Relaxed crystal structures

Cu2Ga (I4/mmm), relaxed in r2SCAN:
{"group": "I4/mmm", "cell": {"a": 3.043, "c": 8.097}, "sites": [["Ga", "2a", 0, 0, 0], ["Cu", "4e", 0, 0, 0.3319]]}

Cu2Al (Fddd), relaxed in r2SCAN:
{"group": "Fddd", "origin": 1, "cell": {"a": 7.532, "b": 4.569, "c": 8.622}, "sites": [["Al", "8a", 0, 0, 0], ["Cu", "16e", 0.3345, 0, 0]]}
